Relaxed structures from a DFT study of O on C's site in B4C (Cm)

They can include metastable forms and reference structures, such as a clean host or a free molecule. Learned potentials proposed many of the starting structures, and made any amorphous part.

A periodic cell (B96C23O, charge -2), relaxed in HSE06:
120
Lattice="-4.8622 0 8.8409 -8.7521 -5.594 -0.0004 8.7521 -5.594 0.0004" pbc="T T T"
B -4.36 -8.397 0.009
B -4.373 -2.809 0
B 0.876 -9.774 0.481
B 0.881 -7.018 0.507
B 5.253 -6.968 0.527
B -3.518 -4.253 0.543
B 5.27 -4.239 0.51
B 0.873 -4.135 0.513
B 0.913 -1.349 0.495
B -3.489 -6.971 0.555
B -1.968 -9.299 1.315
B 2.381 -6.483 1.331
B -6.367 -4.786 1.267
B 2.385 -4.69 1.332
B -0.564 -10.264 1.4
B -1.975 -7.496 1.353
B 3.805 -7.485 1.424
B -0.559 -6.492 1.414
B -0.573 -4.683 1.419
B -4.98 -3.715 1.413
B -2.031 -3.737 1.374
B 3.841 -3.729 1.437
B -1.983 -1.93 1.351
B -0.521 -0.932 1.416
B -4.86 -7.547 1.507
B -5.996 -6.474 2.023
B 0.9 -9.721 2.216
B -7.761 -6.991 2.272
B -3.383 -6.994 2.319
B 0.945 -6.991 2.252
B -3.522 -4.299 2.323
B 5.376 -4.255 2.254
B 0.948 -4.161 2.259
B -3.427 -1.402 2.27
B -2.5 -8.419 2.78
B 1.821 -5.582 2.778
B -6.934 -5.432 2.824
B -2.58 -2.836 2.795
B -4.257 -8.484 2.923
B -8.711 -5.565 2.899
B 0.017 -5.582 2.889
B -4.375 -2.805 2.901
C 1.082 -8.35 3.073
C 5.483 -5.622 3.09
C 1.107 -2.812 3.1
C -3.575 -5.668 3.172
B -0.261 -8.403 3.535
B 4.129 -5.597 3.542
B -0.243 -2.758 3.543
B -5.176 -6.073 3.589
O -6.113 -4.957 3.918
C -1.578 -8.399 4.092
C 2.789 -5.591 4.059
C -1.593 -2.804 4.061
C -4.981 -8.537 4.42
B 1.903 -8.273 4.428
B -11.153 -5.609 4.411
C -9.435 -5.58 4.388
B -2.574 -5.614 4.405
C -0.739 -5.586 4.373
B 2.014 -2.831 4.391
C -5.077 -2.711 4.412
B -5.671 -7.104 4.822
B -1.546 -9.759 4.944
B -1.562 -7.009 4.924
B 2.846 -4.266 4.946
B -1.584 -4.176 4.918
B -5.963 -4.04 4.928
B -1.526 -1.446 4.934
B 2.82 -6.908 4.951
B -8.754 -6.489 5.736
B -0.062 -4.676 5.748
B -2.971 -10.315 5.849
B -4.395 -9.367 5.798
B -4.34 -7.581 5.792
B -7.277 -7.454 5.763
B -0.061 -6.457 5.757
B -8.791 -4.686 5.761
B -3.021 -4.685 5.845
B -4.436 -3.672 5.758
B 1.397 -3.69 5.824
B -4.423 -1.871 5.764
B -2.967 -0.917 5.845
B 1.366 -7.425 5.859
B -2.982 -6.525 5.867
B -7.393 -3.639 5.857
B -5.789 -6.983 6.626
B -1.472 -9.774 6.691
B -1.47 -7.008 6.681
B 2.883 -6.945 6.695
B -5.871 -4.2 6.673
B -1.499 -4.162 6.683
B 2.89 -4.234 6.691
B -1.449 -1.427 6.683
B -4.964 -8.419 7.212
B -9.34 -5.603 7.207
B -0.62 -5.579 7.202
B -4.989 -2.776 7.21
B -6.752 -8.377 7.29
B -11.165 -5.595 7.314
B -2.408 -5.588 7.315
B -6.788 -2.78 7.33
C -1.346 -8.387 7.507
C -5.721 -5.599 7.472
C 2.978 -5.591 7.513
C -1.352 -2.793 7.527
B -2.688 -8.404 7.998
B -7.062 -5.617 7.981
B 1.649 -5.582 7.997
B -2.694 -2.732 8.024
C -4.028 -8.385 8.503
C -8.397 -5.611 8.51
C 0.317 -5.605 8.501
C -4.038 -2.77 8.5
C -11.957 -5.582 8.74
C -7.491 -8.39 8.801
B -4.856 -5.581 8.816
C -3.128 -5.582 8.806
B 3.855 -5.581 8.817
C -7.51 -2.807 8.829

A periodic cell (B96C23O, charge +2), relaxed in DD-RSH-CAM:
120
Lattice="-4.8622 0 8.8409 -8.7521 -5.594 -0.0004 8.7521 -5.594 0.0004" pbc="T T T"
B -4.372 -8.377 0
B -4.372 -2.81 0
B 0.858 -9.749 0.519
B 0.868 -7.028 0.512
B 5.248 -6.962 0.523
B 0.864 -4.158 0.514
B 5.252 -4.224 0.521
B 0.861 -1.434 0.517
B -3.525 -6.93 0.552
B -3.523 -4.255 0.551
B -2.009 -9.266 1.348
B 2.381 -6.496 1.326
B 2.381 -4.693 1.324
B -2.009 -1.922 1.346
B -0.594 -10.274 1.424
B -4.962 -7.475 1.436
B -2.022 -7.458 1.373
B 3.8 -7.482 1.415
B -6.377 -6.495 1.361
B -0.575 -6.498 1.435
B -6.378 -4.692 1.361
B -0.576 -4.688 1.433
B -4.961 -3.709 1.439
B -2.022 -3.73 1.377
B 3.8 -3.702 1.417
B -0.593 -0.911 1.425
B 0.925 -9.761 2.272
B 0.952 -7.017 2.255
B 5.311 -6.971 2.269
B -3.491 -6.934 2.34
B -3.491 -4.251 2.339
B 0.951 -4.168 2.256
B 5.312 -4.214 2.267
B 0.925 -1.425 2.269
B -2.584 -8.374 2.798
B -6.968 -5.592 2.804
B 1.835 -5.592 2.773
B -2.584 -2.811 2.8
B -4.377 -8.382 2.883
B -8.764 -5.593 2.902
B 0.059 -5.594 2.888
B -4.378 -2.806 2.884
C 1.061 -8.386 3.081
C 5.454 -5.592 3.081
C 1.061 -2.799 3.08
C -3.442 -5.594 3.234
B -0.292 -8.41 3.53
B 4.108 -5.593 3.545
B -0.292 -2.774 3.53
C -1.617 -8.399 4.075
O -6.233 -5.595 4.131
C 2.77 -5.592 4.073
C -1.617 -2.786 4.077
C -5.113 -8.364 4.342
B -2.254 -5.595 4.33
C -5.113 -2.82 4.344
B 1.915 -8.403 4.397
C -9.472 -5.592 4.394
C -0.617 -5.591 4.393
B 6.306 -5.594 4.406
B 1.915 -2.785 4.396
B -3.936 -5.598 4.689
B -1.572 -9.756 4.939
B -1.491 -7.063 4.934
B 2.809 -6.97 4.921
B -6.041 -6.884 4.893
B -6.034 -4.3 4.891
B 2.814 -4.215 4.919
B -1.493 -4.125 4.934
B -1.57 -1.43 4.938
B -4.504 -7.389 5.638
B -4.503 -3.798 5.642
B -4.425 -9.246 5.714
B -4.428 -1.939 5.715
B -3.018 -10.267 5.832
B -7.415 -7.471 5.846
B 1.384 -7.5 5.849
B -8.832 -6.489 5.765
B -2.924 -6.483 5.836
B -0.021 -6.504 5.765
B -8.832 -4.7 5.763
B -2.925 -4.697 5.834
B -0.02 -4.685 5.764
B -7.414 -3.715 5.846
B -3.018 -0.917 5.834
B 1.386 -3.685 5.851
B -5.837 -9.786 6.67
B -1.507 -9.767 6.69
B -1.451 -7.036 6.7
B -5.905 -6.932 6.676
B -5.904 -4.252 6.677
B -1.451 -4.149 6.702
B -5.841 -1.398 6.673
B -1.507 -1.417 6.689
B -4.977 -8.335 7.183
B -9.386 -5.592 7.216
B -0.594 -5.592 7.222
B -4.98 -2.847 7.187
B -6.788 -8.37 7.323
B -11.183 -5.593 7.327
B -2.387 -5.592 7.343
B -6.789 -2.816 7.324
C -1.356 -8.396 7.514
C -5.759 -5.592 7.519
C 3.042 -5.59 7.478
C -1.359 -2.788 7.516
B -2.693 -8.413 8.022
B -7.103 -5.592 8.024
B 1.703 -5.588 7.997
B -2.694 -2.773 8.024
C -4.047 -8.378 8.483
C -8.447 -5.592 8.508
C 0.356 -5.591 8.5
C -4.049 -2.806 8.485
C -7.512 -8.363 8.825
C -11.893 -5.59 8.827
B -4.872 -5.594 8.835
C -3.141 -5.591 8.807
B 3.88 -5.593 8.832
C -7.512 -2.82 8.827

A periodic cell (B96C23O, charge +1, net moment 1 μB), relaxed in DD-RSH-CAM:
120
Lattice="-4.8622 0 8.8409 -8.7521 -5.594 -0.0004 8.7521 -5.594 0.0004" pbc="T T T"
B 0.887 -9.764 0.53
B 0.87 -7.044 0.513
B 5.253 -6.958 0.512
B -3.523 -6.945 0.546
B -3.512 -4.245 0.539
B 0.865 -4.172 0.514
B 5.256 -4.235 0.521
B 0.865 -1.453 0.497
B -6.379 -6.533 1.299
B 2.375 -6.501 1.335
B 2.372 -4.708 1.334
B -1.996 -1.915 1.327
B -0.565 -10.285 1.437
B -1.996 -9.276 1.351
B -4.961 -7.503 1.427
B -2.026 -7.467 1.372
B 3.808 -7.472 1.417
B -0.58 -6.512 1.424
B -6.355 -4.721 1.358
B -0.579 -4.702 1.42
B -4.946 -3.696 1.443
B -2.008 -3.72 1.361
B 3.803 -3.721 1.422
B -0.576 -0.924 1.416
B 0.92 -1.478 2.234
B 0.943 -7.033 2.26
B 5.337 -6.956 2.255
B -3.508 -6.935 2.326
B -7.791 -4.195 2.292
B -3.465 -4.22 2.308
B 0.933 -4.195 2.259
B 5.323 -4.219 2.268
B -6.956 -5.699 2.731
B -2.576 -8.375 2.801
B 1.814 -5.606 2.784
B -2.555 -2.795 2.787
B -4.368 -8.407 2.899
B -8.734 -5.624 2.903
B 0.013 -5.61 2.896
B -4.335 -2.75 2.892
C 1.09 -8.407 3.092
C 5.469 -5.593 3.091
C 1.059 -2.83 3.08
C -3.509 -5.568 3.201
B 4.116 -5.583 3.54
B -0.264 -8.384 3.569
B -0.287 -2.82 3.562
O -6.038 -6.019 3.875
B -4.842 -5.306 3.889
C -1.607 -8.387 4.073
C 2.776 -5.591 4.063
C -1.618 -2.798 4.085
C -5.083 -8.443 4.384
B 1.974 -8.363 4.39
B -11.17 -5.593 4.412
C -9.446 -5.608 4.388
B -2.477 -5.583 4.42
C -0.727 -5.595 4.377
B 1.908 -2.877 4.406
C -5.028 -2.675 4.385
B -1.539 -9.749 4.934
B -5.962 -7.094 4.896
B -1.572 -7.026 4.932
B 2.826 -6.919 4.94
B 2.822 -4.26 4.94
B -1.553 -4.165 4.942
B -5.753 -4.052 4.937
B -1.556 -1.441 4.942
B -4.433 -7.491 5.74
B -8.773 -4.71 5.737
B -2.98 -10.27 5.846
B -4.422 -9.3 5.753
B -7.393 -7.513 5.834
B 1.383 -7.494 5.835
B -8.799 -6.507 5.751
B -0.059 -6.508 5.75
B -0.051 -4.717 5.757
B -7.322 -3.731 5.805
B -4.342 -3.663 5.797
B -4.402 -1.845 5.768
B -3.002 -6.498 5.854
B -2.96 -4.681 5.878
B 1.371 -3.736 5.854
B -2.979 -0.886 5.859
B -1.456 -9.762 6.683
B -5.875 -6.965 6.664
B -1.486 -7.025 6.688
B 2.896 -6.962 6.692
B -5.824 -4.216 6.682
B -1.462 -4.176 6.698
B 2.896 -4.228 6.687
B -1.471 -1.425 6.691
B -4.988 -8.389 7.202
B -9.338 -5.595 7.204
B -0.603 -5.605 7.21
B -4.975 -2.785 7.222
B -6.789 -8.393 7.325
B -11.136 -5.59 7.323
B -2.398 -5.603 7.336
B -6.775 -2.81 7.314
C -1.342 -8.397 7.511
C -5.729 -5.593 7.484
C 3.03 -5.592 7.519
C -1.34 -2.799 7.514
B -2.69 -8.398 7.982
B -7.071 -5.597 7.999
B 1.685 -5.587 8
B -2.683 -2.81 7.994
C -4.033 -8.403 8.493
C -8.411 -5.596 8.509
C 0.345 -5.596 8.495
C -4.03 -2.811 8.493
C -7.511 -8.378 8.826
C -11.873 -5.606 8.81
B -4.864 -5.61 8.822
C -3.135 -5.603 8.812
B -9.237 -2.803 8.837
C -7.511 -2.817 8.813
B -0.479 -2.801 8.84
B -4.854 -0.008 8.836

A periodic cell (B96C23O), relaxed in DD-RSH-CAM:
120
Lattice="-4.8622 0 8.8409 -8.7521 -5.594 -0.0004 8.7521 -5.594 0.0004" pbc="T T T"
B -4.373 -8.392 0.001
B -4.377 -2.801 0.002
B 0.89 -9.767 0.537
B 0.867 -7.043 0.515
B 5.25 -6.959 0.512
B -3.523 -6.943 0.549
B -3.514 -4.242 0.545
B 0.862 -4.172 0.514
B 5.251 -4.234 0.524
B 0.855 -1.453 0.492
B -6.39 -6.534 1.28
B 2.373 -6.502 1.338
B 2.37 -4.71 1.335
B -1.998 -1.916 1.322
B -0.561 -10.283 1.444
B -1.999 -9.275 1.353
B -4.965 -7.5 1.424
B -2.033 -7.465 1.374
B 3.808 -7.472 1.426
B -0.584 -6.512 1.425
B -6.353 -4.732 1.368
B -0.582 -4.702 1.419
B -2.013 -3.722 1.364
B 3.8 -3.718 1.426
B -0.58 -0.925 1.415
B -4.948 -3.693 1.452
B 0.905 -1.485 2.221
B 0.94 -7.035 2.263
B 5.341 -6.955 2.255
B -3.519 -6.919 2.338
B -7.78 -4.2 2.305
B -3.474 -4.223 2.318
B 0.93 -4.2 2.258
B 5.321 -4.216 2.271
B -6.955 -5.731 2.734
B -2.577 -8.369 2.801
B 1.812 -5.609 2.788
B -2.552 -2.795 2.787
B -4.369 -8.407 2.903
B -8.729 -5.628 2.904
B 0.009 -5.611 2.896
B -4.326 -2.74 2.911
C 1.103 -8.406 3.101
C 5.469 -5.59 3.095
C 1.056 -2.837 3.078
C -3.557 -5.558 3.213
B 4.116 -5.594 3.548
B -0.248 -8.379 3.581
B -0.288 -2.82 3.565
O -6.021 -6.19 3.765
B -4.949 -5.269 3.899
C -1.601 -8.381 4.071
C 2.776 -5.597 4.067
C -1.617 -2.793 4.089
C -5.079 -8.469 4.393
B -11.169 -5.587 4.417
C -9.446 -5.61 4.388
B -2.516 -5.574 4.423
C -0.74 -5.596 4.375
B 1.903 -2.899 4.41
B -6.738 -2.787 4.394
C -4.997 -2.664 4.419
B -1.529 -9.744 4.934
B -5.965 -7.116 4.867
B -1.584 -7.017 4.931
B 2.841 -6.925 4.949
B 2.82 -4.273 4.946
B -1.558 -4.168 4.941
B -5.662 -4.092 4.871
B -1.562 -1.437 4.947
B -4.436 -7.498 5.734
B -8.8 -6.508 5.749
B -0.061 -6.514 5.747
B -8.755 -4.707 5.734
B -4.423 -9.306 5.757
B -7.389 -7.515 5.825
B 1.393 -7.5 5.83
B -0.053 -4.725 5.757
B -7.285 -3.741 5.785
B -4.327 -3.594 5.814
B -4.398 -1.817 5.802
B -2.97 -10.26 5.851
B -3.015 -6.491 5.858
B -2.97 -4.654 5.885
B 1.368 -3.742 5.856
B -2.981 -0.866 5.871
B -5.872 -6.959 6.648
B -5.792 -4.202 6.649
B -1.444 -9.756 6.682
B -1.493 -7.02 6.687
B 2.894 -6.945 6.702
B -1.459 -4.176 6.695
B 2.89 -4.227 6.693
B -1.471 -1.419 6.694
B -4.991 -8.388 7.2
B -9.329 -5.592 7.203
B -0.607 -5.607 7.208
B -4.968 -2.766 7.219
B -6.789 -8.385 7.32
B -11.129 -5.58 7.324
B -2.401 -5.597 7.332
B -6.763 -2.81 7.305
C -1.344 -8.393 7.514
C -5.72 -5.583 7.472
C 3.019 -5.577 7.534
C -1.342 -2.797 7.514
B -2.692 -8.398 7.982
B -7.062 -5.579 7.984
B 1.677 -5.586 8.003
B -2.689 -2.812 7.985
C -4.034 -8.403 8.496
C -8.399 -5.594 8.509
C 0.338 -5.596 8.497
C -4.031 -2.807 8.499
C -7.514 -8.379 8.825
C -11.878 -5.608 8.805
B -4.868 -5.609 8.819
C -3.137 -5.603 8.812
C -7.51 -2.819 8.809
B -4.858 -0.004 8.84

A periodic cell (B96C23O, charge -1, net moment 1 μB), relaxed in DD-RSH-CAM:
120
Lattice="-4.8622 0 8.8409 -8.7521 -5.594 -0.0004 8.7521 -5.594 0.0004" pbc="T T T"
B -8.749 -5.594 -0.001
B -4.37 -2.798 0.002
B 4.381 -2.799 0
B 0.897 -9.768 0.542
B 0.87 -7.042 0.514
B 5.253 -6.956 0.513
B -3.523 -6.943 0.548
B -3.513 -4.242 0.549
B 0.864 -4.171 0.512
B 5.256 -4.236 0.52
B 0.856 -1.449 0.493
B -6.391 -6.531 1.285
B 2.375 -6.506 1.339
B 2.372 -4.711 1.333
B -1.997 -1.909 1.319
B -0.556 -10.276 1.446
B -1.996 -9.272 1.353
B -4.966 -7.5 1.424
B -2.033 -7.461 1.375
B 3.808 -7.477 1.428
B -0.582 -6.51 1.425
B -6.345 -4.73 1.389
B -0.58 -4.699 1.417
B -2.01 -3.713 1.354
B 3.804 -3.719 1.423
B -0.582 -0.921 1.406
B -4.944 -3.695 1.455
B 0.896 -1.484 2.221
B 0.942 -7.035 2.263
B 5.34 -6.956 2.255
B -3.52 -6.912 2.338
B -7.783 -4.201 2.31
B -3.469 -4.229 2.316
B 0.931 -4.199 2.257
B 5.324 -4.214 2.27
B -2.578 -8.367 2.8
B -6.947 -5.737 2.75
B 1.815 -5.609 2.786
B -2.557 -2.8 2.784
B -4.37 -8.405 2.903
B -8.726 -5.634 2.904
B 0.013 -5.612 2.899
B -4.33 -2.744 2.911
C 1.101 -8.402 3.104
C 5.47 -5.586 3.093
C 1.053 -2.838 3.08
C -3.559 -5.553 3.203
B -0.249 -8.387 3.584
B 4.119 -5.599 3.553
B -0.292 -2.824 3.562
O -6.041 -6.203 3.772
B -4.966 -5.254 3.909
C -1.603 -8.382 4.07
C 2.778 -5.596 4.066
C -1.619 -2.797 4.088
C -5.081 -8.465 4.395
B -11.167 -5.588 4.415
C -9.444 -5.609 4.389
B -2.53 -5.578 4.416
C -0.728 -5.6 4.381
B 1.896 -2.906 4.418
B -6.743 -2.778 4.401
C -5.008 -2.663 4.414
B -1.531 -9.744 4.935
B -5.971 -7.108 4.859
B -1.585 -7.012 4.926
B 2.821 -4.272 4.948
B -1.565 -4.178 4.936
B -5.661 -4.101 4.864
B -1.559 -1.439 4.945
B 2.838 -6.924 4.953
B -4.441 -7.488 5.732
B -8.797 -6.508 5.75
B -0.053 -6.511 5.75
B -8.754 -4.705 5.737
B -2.973 -10.263 5.849
B -4.422 -9.302 5.758
B -7.389 -7.521 5.823
B 1.395 -7.492 5.827
B -0.051 -4.726 5.76
B -7.279 -3.745 5.778
B -4.333 -3.603 5.825
B -4.395 -1.825 5.797
B -3.017 -6.492 5.854
B -2.977 -4.66 5.885
B 1.372 -3.75 5.864
B -2.981 -0.873 5.866
B -5.875 -6.959 6.648
B -1.445 -9.758 6.683
B -1.49 -7.019 6.684
B 2.891 -6.944 6.703
B -5.796 -4.193 6.661
B -1.459 -4.18 6.691
B 2.893 -4.227 6.695
B -1.47 -1.421 6.691
B -4.989 -8.386 7.197
B -9.332 -5.593 7.203
B -0.607 -5.607 7.207
B -4.97 -2.761 7.221
B -6.785 -8.382 7.323
B -11.133 -5.585 7.325
B -2.406 -5.597 7.327
B -6.756 -2.811 7.314
C -1.34 -8.393 7.513
C -5.723 -5.582 7.476
C 3.025 -5.574 7.532
C -1.341 -2.8 7.512
B -2.688 -8.397 7.98
B -7.065 -5.573 7.98
B 1.676 -5.612 7.987
B -2.692 -2.81 7.975
C -4.031 -8.403 8.495
C -8.402 -5.593 8.508
C 0.338 -5.598 8.495
C -4.028 -2.804 8.499
C -7.513 -8.378 8.825
C -11.876 -5.603 8.81
B -4.868 -5.609 8.818
C -3.138 -5.601 8.81
C -7.5 -2.809 8.811

A periodic cell (B96C23O, charge -2), relaxed in DD-RSH-CAM:
120
Lattice="-4.8622 0 8.8409 -8.7521 -5.594 -0.0004 8.7521 -5.594 0.0004" pbc="T T T"
B -4.361 -8.397 0.008
B 0.875 -9.773 0.481
B 0.88 -7.02 0.507
B 5.253 -6.966 0.526
B -3.519 -4.255 0.543
B 5.269 -4.241 0.51
B 0.873 -4.133 0.512
B 0.916 -1.349 0.496
B -3.49 -6.969 0.555
B -1.967 -9.299 1.314
B 2.381 -6.483 1.33
B -6.366 -4.785 1.268
B 2.385 -4.689 1.331
B -1.982 -1.93 1.35
B -0.565 -10.263 1.401
B -1.975 -7.495 1.353
B 3.804 -7.484 1.423
B -0.56 -6.493 1.413
B -0.573 -4.681 1.419
B -4.981 -3.715 1.412
B -2.031 -3.738 1.374
B 3.839 -3.73 1.437
B -0.521 -0.932 1.417
B -4.862 -7.546 1.506
B -5.996 -6.473 2.022
B 0.901 -9.719 2.217
B -7.759 -6.991 2.276
B -3.385 -6.991 2.32
B 0.946 -6.992 2.252
B -3.522 -4.301 2.324
B 5.376 -4.256 2.255
B 0.948 -4.159 2.26
B -3.426 -1.4 2.27
B -2.501 -8.418 2.782
B 1.821 -5.581 2.779
B -6.931 -5.428 2.83
B -2.58 -2.836 2.797
B -4.259 -8.482 2.925
B -8.71 -5.565 2.903
B 0.016 -5.582 2.891
B -4.375 -2.804 2.903
C 1.082 -8.349 3.073
C 5.484 -5.621 3.09
C 1.108 -2.811 3.101
C -3.576 -5.667 3.173
B -0.261 -8.403 3.535
B 4.13 -5.596 3.542
B -0.243 -2.759 3.545
B -5.176 -6.066 3.593
O -6.108 -4.957 3.914
C -1.579 -8.399 4.091
C 2.789 -5.591 4.059
C -1.594 -2.804 4.06
C -4.982 -8.535 4.419
B 1.903 -8.274 4.426
C -9.436 -5.58 4.387
B -2.575 -5.614 4.403
C -0.739 -5.585 4.371
B 2.014 -2.83 4.39
C -5.078 -2.713 4.41
B -2.401 -0.015 4.411
B -5.672 -7.101 4.823
B -1.547 -9.757 4.944
B -1.563 -7.01 4.923
B 2.819 -6.907 4.95
B 2.846 -4.267 4.946
B -1.584 -4.175 4.917
B -5.964 -4.046 4.921
B -1.527 -1.448 4.934
B -8.754 -6.489 5.735
B -0.061 -4.676 5.748
B -2.972 -10.315 5.849
B -4.395 -9.367 5.797
B -4.34 -7.581 5.793
B -7.278 -7.453 5.764
B -0.06 -6.458 5.757
B -8.792 -4.686 5.76
B -3.022 -4.685 5.845
B -4.436 -3.674 5.755
B 1.397 -3.691 5.825
B -4.424 -1.872 5.762
B -2.968 -0.919 5.845
B 1.365 -7.426 5.858
B -2.983 -6.526 5.867
B -7.393 -3.642 5.853
B -5.788 -6.982 6.627
B -1.472 -9.773 6.692
B -1.468 -7.009 6.681
B 2.883 -6.945 6.695
B -5.87 -4.203 6.669
B -1.499 -4.161 6.684
B 2.89 -4.236 6.692
B -1.449 -1.429 6.684
B -4.964 -8.419 7.214
B -9.34 -5.603 7.209
B -0.619 -5.579 7.204
B -4.989 -2.777 7.21
B -6.753 -8.378 7.293
B -11.166 -5.596 7.317
B -2.408 -5.588 7.317
B -6.789 -2.782 7.331
C -1.345 -8.387 7.507
C -5.72 -5.6 7.472
C 2.979 -5.592 7.514
C -1.351 -2.793 7.526
B -2.688 -8.404 7.998
B -7.061 -5.617 7.98
B 1.65 -5.582 7.997
B -2.693 -2.733 8.023
C -4.028 -8.385 8.503
C -8.397 -5.611 8.509
C 0.317 -5.605 8.5
C -4.038 -2.769 8.499
C -11.956 -5.582 8.741
C -7.491 -8.389 8.801
B -4.856 -5.581 8.814
C -3.128 -5.582 8.805
B 3.856 -5.581 8.817
B -9.235 -2.808 8.839
C -7.51 -2.807 8.827
